Relaxed surfaces of SnZn15S16 (I-43m)

Miller indices refer to the conventional cell with roughly a = 10.9 Å. A slab's termination, or an adsorbate's site, needn't be the most stable one. Unless it was free, the lattice is the bulk crystal's, which may come from another functional.

A (110) slab (32 S, 2 Sn and 30 Zn atoms), relaxed in r2SCAN with the first 31 atoms held:
64
Lattice="9.4466 0 0 -3.1489 8.9063 0 0 0 27.8213" pbc="T T F"
Zn 3.149 1.045 11.001
S 5.503 1.156 11.027
Zn -0.065 3.317 11.001
S -0.744 5.574 11.027
Zn 6.362 5.589 11
Zn 3.149 7.861 11
S 5.503 7.782 11.083
Zn 0 0 12.968
S 2.334 0.036 12.968
S -0.744 2.212 12.968
Zn 6.362 2.181 12.968
Sn 3.149 4.453 12.968
S 5.869 4.453 12.968
Zn -0.065 6.725 12.968
S 2.242 7.017 12.968
Zn 3.149 1.045 14.936
S 5.503 1.156 14.909
Zn -0.065 3.317 14.936
S -0.744 5.574 14.909
Zn 6.362 5.589 14.936
S 5.503 7.782 14.853
Zn 3.149 7.861 14.936
S 2.242 3.171 15.189
Zn 0 0 16.746
Zn 6.298 2.227 16.825
S 5.503 4.421 16.794
Zn 0 6.68 16.825
S 2.334 6.662 16.794
S 8.631 2.209 16.856
Zn 3.149 4.453 16.904
S -0.795 8.874 16.856
S 2.361 3.339 7.009
S 5.496 1.142 7.135
S -0.756 5.562 7.135
S 5.54 7.835 7.155
Zn 3.304 1.384 7.654
Zn 0.203 3.577 7.654
Zn 6.517 5.862 7.667
Zn 3.354 8.098 7.667
Zn 3.13 4.427 8.912
Zn 6.244 2.224 9.038
Zn 0.016 6.628 9.038
S 8.586 2.171 9.118
S 5.479 4.447 9.137
S 2.366 6.648 9.137
S -0.815 8.818 9.118
Zn 6.273 8.871 9.099
S 2.249 3.18 10.717
S 5.492 7.767 18.636
S 5.462 1.085 18.707
S -0.798 5.511 18.707
Zn 6.281 5.552 18.733
Zn 3.14 7.772 18.733
Zn 3.088 1.096 18.803
Zn 0.004 3.277 18.803
S 2.348 3.321 18.806
Zn 6.478 2.523 20.169
Zn 3.377 4.776 20.222
Zn 0.219 6.949 20.169
S 2.38 0.001 20.704
S -0.792 2.244 20.704
S 5.566 4.525 20.694
S 2.41 6.756 20.694
Sn 6.119 8.653 21.053

A (100) slab (32 S, 2 Sn and 30 Zn atoms), relaxed in r2SCAN with the first 24 atoms held:
64
Lattice="10.908 0 0 0 10.908 0 0 0 27.5015" pbc="T T F"
S 1.333 1.333 12.4
S 6.787 1.377 12.357
S 9.531 4.121 12.357
S 1.377 6.787 12.357
S 4.121 9.531 12.357
S 9.575 9.575 12.4
S 3.884 3.884 12.594
S 7.024 7.024 12.594
Zn 2.783 0 13.695
Zn 8.125 0 13.695
Zn 0 2.783 13.695
Zn 0 8.125 13.695
Zn 5.454 2.671 13.807
Zn 2.671 5.454 13.807
Zn 8.237 5.454 13.807
Zn 5.454 8.237 13.807
S 9.338 1.57 14.908
S 1.57 9.338 14.908
S 4.077 1.333 15.145
S 1.333 4.077 15.145
S 6.787 4.121 15.101
S 4.121 6.787 15.101
S 9.575 6.831 15.145
S 6.831 9.575 15.145
S 1.263 1.263 6.92
S 9.645 9.645 6.92
Zn 2.494 0.453 8.535
Zn 0.453 2.494 8.535
Zn 10.455 8.414 8.535
Zn 8.414 10.455 8.535
S 9.534 1.374 9.635
S 1.374 9.534 9.635
S 4.156 1.442 9.674
S 1.442 4.156 9.674
S 9.466 6.752 9.674
S 6.752 9.466 9.674
Zn 5.454 0 10.87
Zn 2.668 2.668 10.934
Zn 0 5.454 10.87
Zn 8.24 8.24 10.934
Zn 0 0 11.01
Sn 5.454 5.454 11.099
Zn 8.508 2.4 11.325
Zn 2.4 8.508 11.325
Zn 3.054 3.054 16.177
Zn 7.854 7.854 16.177
Sn 0 0 16.402
Zn 5.454 5.454 16.492
Zn 5.454 0 16.632
Zn 8.122 2.786 16.567
Zn 0 5.454 16.632
Zn 2.786 8.122 16.567
S 6.896 1.298 17.828
S 9.61 4.012 17.828
S 1.298 6.896 17.828
S 4.012 9.61 17.828
S 4.08 4.08 17.866
S 6.828 6.828 17.866
Zn 5.907 2.96 18.967
Zn 7.948 5.001 18.967
Zn 2.96 5.907 18.967
Zn 5.001 7.948 18.967
S 6.717 4.191 20.581
S 4.191 6.717 20.581

A (321) slab (64 S, 4 Sn and 60 Zn atoms), relaxed in r2SCAN with the first 64 atoms held:
128
Lattice="9.4466 0 0 -3.1489 23.5639 0 0 0 28.0532" pbc="T T F"
S 5.503 10.495 11.431
S 2.354 16.37 11.45
Zn 6.362 22.31 11.423
Zn 6.362 4.585 11.483
S 8.702 4.615 11.473
Zn 3.149 10.597 11.483
Zn 0 16.437 11.543
S -0.744 22.304 11.454
S 2.242 19.942 11.976
Zn 0 2.525 12.197
S 2.334 2.558 12.185
S -0.744 8.427 12.207
Zn 6.362 8.45 12.227
Zn 3.149 14.307 12.197
S 5.483 14.3 12.232
Zn -0.065 20.163 12.167
S 5.391 0.74 12.815
Zn 3.084 0.464 12.911
Zn 6.298 12.177 12.851
Zn 3.149 18.016 12.911
S 5.503 18.13 12.9
Zn -0.065 6.303 12.971
S -0.795 12.182 12.966
S 2.242 6.248 13.257
S 2.334 10.072 13.631
Zn 6.298 16.041 13.595
Zn 3.149 4.156 13.714
S 5.503 4.252 13.652
Zn 0 10.099 13.655
S -0.795 15.994 13.699
Sn 3.149 21.881 13.655
S 5.869 21.881 13.655
S 8.652 2.08 14.346
Zn 0.064 13.895 14.339
Zn 6.298 2.181 14.399
S 5.503 7.954 14.365
S 2.405 13.889 14.369
Zn 6.362 19.733 14.399
S -0.744 19.763 14.388
Zn 3.149 8.021 14.458
S 5.391 11.527 14.891
Zn 0.064 0.035 15.142
S 2.405 0.011 15.122
Zn 6.298 5.891 15.112
S 8.631 5.884 15.147
Zn 3.084 11.748 15.083
Zn 0 17.673 15.112
S 2.334 17.707 15.101
S 5.391 15.888 15.731
Zn 0 3.761 15.766
Zn 6.298 9.6 15.826
S -0.795 9.715 15.815
Zn 3.084 15.612 15.826
S 2.354 3.767 15.881
Zn -0.065 21.451 15.886
S 2.242 21.396 16.173
S 5.483 1.656 16.547
Zn 0 7.626 16.51
Zn 3.149 1.683 16.57
S 2.354 7.578 16.615
S -0.429 13.465 16.57
Sn 6.298 13.465 16.57
Zn 3.149 19.304 16.63
S 5.503 19.401 16.568
S 5.774 23.157 7.059
Sn -0.036 14.184 7.784
S -0.638 21.028 7.774
S 2.297 15.045 7.856
Zn 3.886 22.981 8.047
Zn -2.786 21.332 8.22
S 2.375 18.865 8.349
S 2.528 1.317 8.487
S 5.594 13.099 8.493
Zn 0.386 0.87 8.801
Zn 0.257 19.301 8.948
Zn 3.44 13.433 8.956
S -0.698 11.07 9.235
S 5.458 16.817 9.187
Zn -0.023 22.758 9.207
Zn 3.14 16.872 9.268
S 2.35 22.672 9.498
Zn 6.534 11.407 9.636
S 5.588 3.078 9.843
Zn 3.127 20.381 9.892
S 2.448 8.893 10.04
Zn 6.17 14.811 10.007
S 5.495 20.588 10.017
S -0.855 14.738 10.138
Zn 3.446 2.535 10.185
Zn 0.279 9.321 10.365
Sn 3.063 6.412 10.649
S 8.651 0.828 10.737
Zn 6.277 1.108 10.726
Zn 6.192 18.379 10.669
S -0.88 18.459 10.743
Zn -0.029 12.63 10.829
S 2.333 12.638 10.79
S 5.549 6.753 10.856
Zn 3.366 5.559 16.818
Zn 0.416 11.322 16.814
S 5.458 23.115 17.249
S 2.557 11.405 17.329
S -0.798 17.304 17.265
S 5.559 5.483 17.36
Zn 6.285 17.332 17.395
Zn 6.6 3.411 17.481
Zn 3.467 9.35 17.499
Zn 3.112 23.175 17.49
Zn 0.39 15.436 17.576
S 8.761 3.405 17.987
S 5.624 9.361 18.023
S 2.525 15.106 18.024
S -0.867 20.989 18.01
Zn 6.247 21.064 18.132
Zn 0.226 1.352 18.166
Zn 6.775 7.418 18.224
S 2.4 1.295 18.735
S -0.573 7.274 18.665
S 2.3 18.908 18.784
Zn 0.172 22.796 18.938
Zn 3.446 16.961 18.963
Zn -0.083 18.93 19.001
S 5.591 16.76 19.485
S 2.327 22.806 19.622
Zn 3.316 20.763 19.685
S 5.475 20.707 20.25
Zn 6.544 18.677 20.387
S -0.81 18.492 21.014

A (211) slab (48 S, 3 Sn and 45 Zn atoms), relaxed in r2SCAN with the first 48 atoms held:
96
Lattice="9.4466 0 0 0 15.4262 0 0 0 28.6846" pbc="T T F"
Zn 0.064 0 11.502
S 2.405 0 11.533
Zn 0 3.857 11.548
S 2.334 3.887 11.53
S 2.334 11.539 11.53
Zn 0 11.57 11.548
Zn 9.382 7.713 11.593
S 2.242 7.713 11.885
S 5.391 2.221 12.492
S 5.391 13.206 12.492
Zn 3.084 1.968 12.638
Zn 3.084 13.459 12.638
Zn 3.149 5.745 12.729
S 5.503 5.828 12.65
S 5.503 9.598 12.65
Zn 3.149 9.681 12.729
S 8.652 3.826 13.742
S 8.652 11.601 13.742
Sn 6.298 0 13.774
S 9.017 0 13.774
Zn 6.298 3.936 13.775
Zn 6.298 7.713 13.774
S 8.631 7.713 13.81
Zn 6.298 11.491 13.775
Zn 0 5.745 14.819
Zn 0 9.681 14.819
S 2.405 1.941 14.895
Zn 0.064 1.968 14.911
S 2.354 5.772 14.931
S 2.354 9.654 14.931
Zn 0.064 13.458 14.911
S 2.405 13.485 14.895
Zn 3.084 0 16.046
S 5.483 3.826 15.983
Zn 3.149 3.857 16.001
Zn 3.213 7.713 15.955
S 5.553 7.713 15.986
Zn 3.149 11.57 16.001
S 5.483 11.601 15.983
S 5.391 0 16.338
S 8.54 5.492 16.945
S 8.54 9.934 16.945
S 8.652 1.885 17.104
Zn 6.233 5.745 17.091
Zn 6.233 9.681 17.091
S 8.652 13.541 17.104
Zn 6.298 1.968 17.183
Zn 6.298 13.458 17.183
S 8.937 0 7.05
Zn 7.047 0 8.053
S 2.543 1.952 8.141
S 2.543 13.474 8.141
Zn 0.395 1.574 8.524
Zn 0.395 13.852 8.524
S 5.6 3.963 9.139
S 5.6 11.464 9.139
Zn 3.146 0 9.245
Sn 3.027 7.713 9.397
S 5.459 7.713 9.439
S 5.518 0 9.546
Zn 3.486 3.409 9.607
Zn 3.486 12.017 9.607
S 8.663 1.921 10.432
Zn 6.294 2.185 10.372
Zn 6.422 5.77 10.444
Zn 6.422 9.656 10.444
Zn 6.294 13.241 10.372
S 8.663 13.505 10.432
S 8.724 5.778 10.462
S 8.724 9.648 10.462
Zn 0.018 0 18.238
S 2.327 0 18.243
S 2.339 3.802 18.181
S 2.324 7.713 18.191
S 2.339 11.624 18.181
Zn 9.437 3.78 18.285
Zn 9.437 11.646 18.285
Sn 9.055 7.713 18.471
Zn 3.38 5.705 18.8
Zn 3.38 9.722 18.8
S 5.547 5.857 19.312
S 5.547 9.569 19.312
S 5.449 1.932 19.384
S 5.449 13.494 19.384
Zn 3.028 1.865 19.555
Zn 3.028 13.561 19.555
Zn 6.508 0 19.938
Zn 6.497 3.884 19.893
Zn 6.497 11.542 19.893
S 8.659 3.966 20.434
S 8.659 11.46 20.434
S 8.686 0 20.483
Zn 0.321 2.055 21.04
Zn 0.321 13.371 21.04
S 2.398 2.114 21.644
S 2.398 13.312 21.644
